Relaxed structures: Fm-3m NaF(100) on C2/c Lu2SiO5(10-1)

8 cells of NaF(100) on 1 of Lu2SiO5(10-1), with [011] along [010]; the film is strained by +2.1% and −4.7% in the plane and +0.6% along its normal. The learned potential PET-MAD placed the film on the substrate, for up to three pairs of terminations. DFT then relaxed up to 6 Å on each side of the interface, with the rest of the substrate held and the rest of the film rigid, and the same atoms of each slab alone.

The interface (64 F, 32 Lu, 64 Na, 80 O and 16 Si atoms), relaxed in r2SCAN+rVV10:
256
Lattice="6.5639 0 0 0 12.253 0 0 0 50.4" pbc="T T F"
O 2.829 3.029 6.537
O 0.461 9.154 6.526
O 1.713 0.48 6.685
O 1.578 6.607 6.686
Lu 1.611 4.588 7.263
Lu 1.675 10.714 7.263
Si 2.514 1.693 7.384
Si 0.772 7.82 7.377
O 6.145 4.114 7.485
O 3.705 10.239 7.487
O 3.861 1.162 8.185
Lu 5.845 2.132 8.242
O 5.988 7.288 8.177
Lu 4.001 8.257 8.242
O 1.479 2.293 8.555
O 1.802 8.423 8.554
O 3.683 6.1 8.915
O 6.165 12.227 8.913
Lu 5.706 5.306 9.239
Lu 4.143 11.431 9.241
O 1.338 5.066 9.425
O 1.948 11.191 9.427
O 5.825 3.161 10.061
Si 2.68 5.697 10.126
O 4.019 9.286 10.062
Si 0.605 11.823 10.124
Lu 1.616 2.904 10.634
Lu 1.667 9.032 10.632
O 3.259 4.393 10.885
O 0.022 10.518 10.882
O 0.929 0.799 11.094
O 2.354 6.926 11.093
O 5.606 5.614 11.523
O 4.241 11.74 11.524
O 3.314 1.993 11.803
O 6.532 8.121 11.804
Lu 4.964 3.484 12.012
Lu 4.882 9.611 12.012
O 0.643 3.15 12.504
O 2.638 9.276 12.504
Si 3.89 0.679 12.557
Si 5.956 6.806 12.557
Lu 0.818 1.051 13.263
O 5.199 1.282 13.344
Lu 2.464 7.177 13.263
O 4.647 7.409 13.344
O 2.813 0.205 13.675
O 0.469 6.331 13.675
O 2.813 5.099 13.902
O 0.469 11.226 13.902
O 5.199 4.022 14.233
O 4.647 10.148 14.233
Lu 0.818 4.253 14.314
Lu 2.464 10.38 14.314
Si 3.89 4.625 15.02
Si 5.956 10.751 15.02
O 0.643 2.154 15.073
O 2.638 8.281 15.073
Lu 4.964 1.82 15.564
Lu 4.882 7.946 15.564
O 3.32 3.302 15.772
O 6.526 9.429 15.772
O 4.265 5.84 16.013
O 5.581 11.967 16.013
O 0.983 4.529 16.496
O 2.299 10.656 16.496
O 3.244 0.941 16.737
O 0.038 7.067 16.737
Lu 1.6 2.423 16.945
Lu 1.682 8.55 16.945
O 5.92 2.089 17.436
O 3.926 8.215 17.436
Si 0.608 5.745 17.489
Si 2.674 11.871 17.489
Lu 4.1 6.117 18.195
Lu 5.746 12.243 18.195
O 1.365 0.222 18.276
O 1.917 6.348 18.276
O 6.095 5.27 18.607
O 3.751 11.397 18.607
O 3.751 4.038 18.834
O 6.095 10.165 18.834
O 1.365 2.961 19.165
Lu 5.746 3.192 19.247
O 1.917 9.087 19.165
Lu 4.1 9.319 19.247
O 5.92 1.093 20.005
Si 2.674 3.564 19.952
O 3.926 7.22 20.005
Si 0.608 9.69 19.952
Lu 1.599 0.769 20.508
Lu 1.683 6.895 20.508
O 3.266 2.237 20.685
O 0.016 8.364 20.686
O 2.308 4.769 20.971
O 0.975 10.896 20.97
O 5.667 3.44 21.415
O 4.18 9.567 21.415
O 0.013 5.994 21.688
O 3.266 12.12 21.694
Lu 4.982 1.334 21.843
Lu 4.865 7.461 21.843
O 0.742 1.077 22.425
Si 5.955 4.673 22.395
O 2.539 7.202 22.427
Si 3.892 10.799 22.397
O 4.573 5.32 23.01
O 5.275 11.447 23.01
Lu 2.369 5.138 23.178
Lu 0.917 11.266 23.177
O 0.354 4.29 23.665
O 2.93 10.414 23.668
O 2.777 3.072 23.818
O 0.505 9.201 23.814
O 5.226 1.908 23.928
O 4.62 8.035 23.928
Lu 0.849 2.116 24.316
Lu 2.431 8.24 24.317
Si 3.987 2.556 24.782
Si 5.86 8.684 24.779
O 0.413 0.108 25.02
O 2.874 6.233 25.02
Lu 4.9 5.83 25.121
Lu 4.951 11.957 25.122
O 3.44 1.228 25.545
O 6.415 7.354 25.537
O 4.586 3.787 25.627
O 5.263 9.913 25.627
F 1.149 2.667 26.473
F 2.133 8.791 26.479
Na 3.167 4.044 27.405
F 4.869 5.711 27.408
Na 0.128 10.17 27.399
F 4.987 11.836 27.41
Na 6.344 4.016 27.524
Na 3.513 10.14 27.519
Na 0.137 0.974 27.562
Na 3.156 7.101 27.566
Na 3.267 0.993 27.725
Na 0.028 7.121 27.718
F 1.542 5.511 27.877
F 1.752 11.637 27.876
F 4.915 2.421 27.991
F 4.942 8.546 27.989
Na 4.898 5.594 29.934
Na 4.956 11.719 29.934
F 0.06 0.992 30.012
F 3.258 4.035 30.005
F 6.547 4.043 30.034
F 3.23 7.118 30.012
F 0.031 10.161 30.006
F 3.307 10.169 30.034
F 3.249 0.999 30.051
Na 4.922 2.511 30.106
Na 1.628 5.555 30.055
F 0.04 7.125 30.05
Na 4.932 8.638 30.105
Na 1.662 11.68 30.054
Na 1.629 2.543 30.172
Na 1.66 8.67 30.172
Na 0.002 0.974 32.347
Na 3.289 4.054 32.347
F 4.917 5.582 32.321
Na 3.282 7.101 32.348
Na 6.559 10.18 32.349
F 4.931 11.709 32.322
Na 3.284 0.973 32.355
F 1.639 2.52 32.385
F 4.923 2.511 32.373
Na 6.55 4.058 32.355
F 1.641 5.572 32.361
Na 6.563 7.099 32.354
F 1.645 8.646 32.385
F 4.925 8.637 32.373
Na 3.299 10.185 32.354
F 1.643 11.698 32.361
F 3.28 0.979 34.657
F 6.562 0.979 34.657
Na 1.639 2.511 34.657
Na 4.921 2.511 34.657
F 3.28 4.043 34.657
F 6.562 4.043 34.657
Na 1.639 5.574 34.657
Na 4.921 5.574 34.657
F 3.28 7.106 34.657
F 6.562 7.106 34.657
Na 1.639 8.638 34.657
Na 4.921 8.638 34.657
F 3.28 10.169 34.657
F 6.562 10.169 34.657
Na 1.639 11.701 34.657
Na 4.921 11.701 34.657
Na 3.28 0.979 36.944
Na 6.562 0.979 36.944
F 1.639 2.511 36.944
F 4.921 2.511 36.944
Na 3.28 4.043 36.944
Na 6.562 4.043 36.944
F 1.639 5.574 36.944
F 4.921 5.574 36.944
Na 3.28 7.106 36.944
Na 6.562 7.106 36.944
F 1.639 8.638 36.944
F 4.921 8.638 36.944
Na 3.28 10.169 36.944
Na 6.562 10.169 36.944
F 1.639 11.701 36.944
F 4.921 11.701 36.944
F 3.28 0.979 39.231
F 6.562 0.979 39.231
Na 1.639 2.511 39.231
Na 4.921 2.511 39.231
F 3.28 4.043 39.231
F 6.562 4.043 39.231
Na 1.639 5.574 39.231
Na 4.921 5.574 39.231
F 3.28 7.106 39.231
F 6.562 7.106 39.231
Na 1.639 8.638 39.231
Na 4.921 8.638 39.231
F 3.28 10.169 39.231
F 6.562 10.169 39.231
Na 1.639 11.701 39.231
Na 4.921 11.701 39.231
Na 0.003 0.983 41.533
Na 3.285 0.983 41.533
F 1.646 2.515 41.526
F 4.928 2.515 41.526
Na 0.003 4.046 41.533
Na 3.285 4.046 41.533
F 1.646 5.579 41.526
F 4.928 5.579 41.526
Na 0.003 7.109 41.533
Na 3.285 7.109 41.533
F 1.646 8.642 41.526
F 4.928 8.642 41.526
Na 0.003 10.173 41.533
Na 3.285 10.173 41.533
F 1.646 11.705 41.526
F 4.928 11.705 41.526
Na 1.64 2.509 43.815
Na 4.922 2.509 43.815
Na 1.64 5.572 43.815
Na 4.922 5.572 43.815
Na 1.64 8.635 43.815
Na 4.922 8.635 43.815
Na 1.64 11.698 43.815
Na 4.922 11.698 43.815
F 0 0.978 43.853
F 3.282 0.978 43.853
F 0 4.041 43.853
F 3.282 4.041 43.853
F 0 7.104 43.853
F 3.282 7.104 43.853
F 0 10.168 43.853
F 3.282 10.168 43.853

The strained slab of Fm-3m NaF(100) alone (64 F and 64 Na atoms), relaxed in r2SCAN+rVV10:
128
Lattice="6.5639 0 0 0 12.253 0 0 0 30.24" pbc="T T F"
Na 0.016 0.987 7.095
Na 3.298 0.985 7.094
F 1.657 2.517 7.08
F 4.939 2.518 7.078
Na 0.016 4.048 7.096
Na 3.298 4.049 7.096
F 1.657 5.58 7.078
F 4.939 5.581 7.079
Na 0.015 7.112 7.094
Na 3.297 7.113 7.095
F 1.656 8.644 7.079
F 4.938 8.644 7.078
Na 0.015 10.175 7.095
Na 3.296 10.175 7.095
F 1.656 11.707 7.077
F 4.939 11.707 7.079
F 0.015 0.987 9.388
F 3.297 0.987 9.388
Na 1.656 2.519 9.387
Na 4.937 2.518 9.383
F 0.015 4.051 9.388
F 3.297 4.051 9.388
Na 1.655 5.582 9.382
Na 4.937 5.582 9.384
F 0.015 7.114 9.388
F 3.297 7.114 9.388
Na 1.655 8.645 9.387
Na 4.937 8.645 9.383
F 0.015 10.177 9.388
F 3.297 10.177 9.388
Na 1.655 11.708 9.381
Na 4.937 11.709 9.384
Na 0.014 0.988 11.686
Na 3.296 0.987 11.686
F 1.656 2.52 11.686
F 4.938 2.52 11.686
Na 0.014 4.051 11.687
Na 3.297 4.051 11.686
F 1.656 5.583 11.685
F 4.938 5.583 11.686
Na 0.014 7.114 11.686
Na 3.296 7.114 11.686
F 1.656 8.646 11.686
F 4.938 8.646 11.686
Na 0.014 10.178 11.686
Na 3.297 10.178 11.686
F 1.656 11.71 11.685
F 4.938 11.71 11.686
F 0.015 0.989 13.984
F 3.297 0.989 13.984
Na 1.656 2.521 13.984
Na 4.938 2.521 13.984
F 0.015 4.053 13.984
F 3.297 4.053 13.984
Na 1.656 5.584 13.984
Na 4.938 5.584 13.984
F 0.015 7.116 13.984
F 3.297 7.116 13.984
Na 1.656 8.648 13.984
Na 4.938 8.648 13.984
F 0.015 10.179 13.984
F 3.297 10.179 13.984
Na 1.656 11.711 13.984
Na 4.938 11.711 13.984
Na 0.015 0.989 16.27
Na 3.297 0.989 16.27
F 1.656 2.521 16.27
F 4.938 2.521 16.27
Na 0.015 4.053 16.27
Na 3.297 4.053 16.27
F 1.656 5.584 16.27
F 4.938 5.584 16.27
Na 0.015 7.116 16.27
Na 3.297 7.116 16.27
F 1.656 8.648 16.27
F 4.938 8.648 16.27
Na 0.015 10.179 16.27
Na 3.297 10.179 16.27
F 1.656 11.711 16.27
F 4.938 11.711 16.27
F 0.015 0.989 18.557
F 3.297 0.989 18.557
Na 1.656 2.521 18.557
Na 4.938 2.521 18.557
F 0.015 4.053 18.557
F 3.297 4.053 18.557
Na 1.656 5.584 18.557
Na 4.938 5.584 18.557
F 0.015 7.116 18.557
F 3.297 7.116 18.557
Na 1.656 8.648 18.557
Na 4.938 8.648 18.557
F 0.015 10.179 18.557
F 3.297 10.179 18.557
Na 1.656 11.711 18.557
Na 4.938 11.711 18.557
Na 0.02 0.993 20.86
Na 3.302 0.993 20.86
F 1.663 2.525 20.853
F 4.945 2.525 20.853
Na 0.02 4.056 20.86
Na 3.302 4.056 20.86
F 1.663 5.588 20.853
F 4.945 5.588 20.853
Na 0.02 7.119 20.86
Na 3.302 7.119 20.86
F 1.663 8.652 20.853
F 4.945 8.652 20.853
Na 0.02 10.183 20.86
Na 3.302 10.183 20.86
F 1.663 11.715 20.853
F 4.945 11.715 20.853
Na 1.657 2.519 23.141
Na 4.939 2.519 23.141
Na 1.657 5.582 23.141
Na 4.939 5.582 23.141
Na 1.657 8.645 23.141
Na 4.939 8.645 23.141
Na 1.657 11.708 23.141
Na 4.939 11.708 23.141
F 0.018 0.988 23.179
F 3.3 0.988 23.179
F 0.018 4.051 23.179
F 3.3 4.051 23.179
F 0.018 7.114 23.179
F 3.3 7.114 23.179
F 0.018 10.178 23.179
F 3.3 10.178 23.179
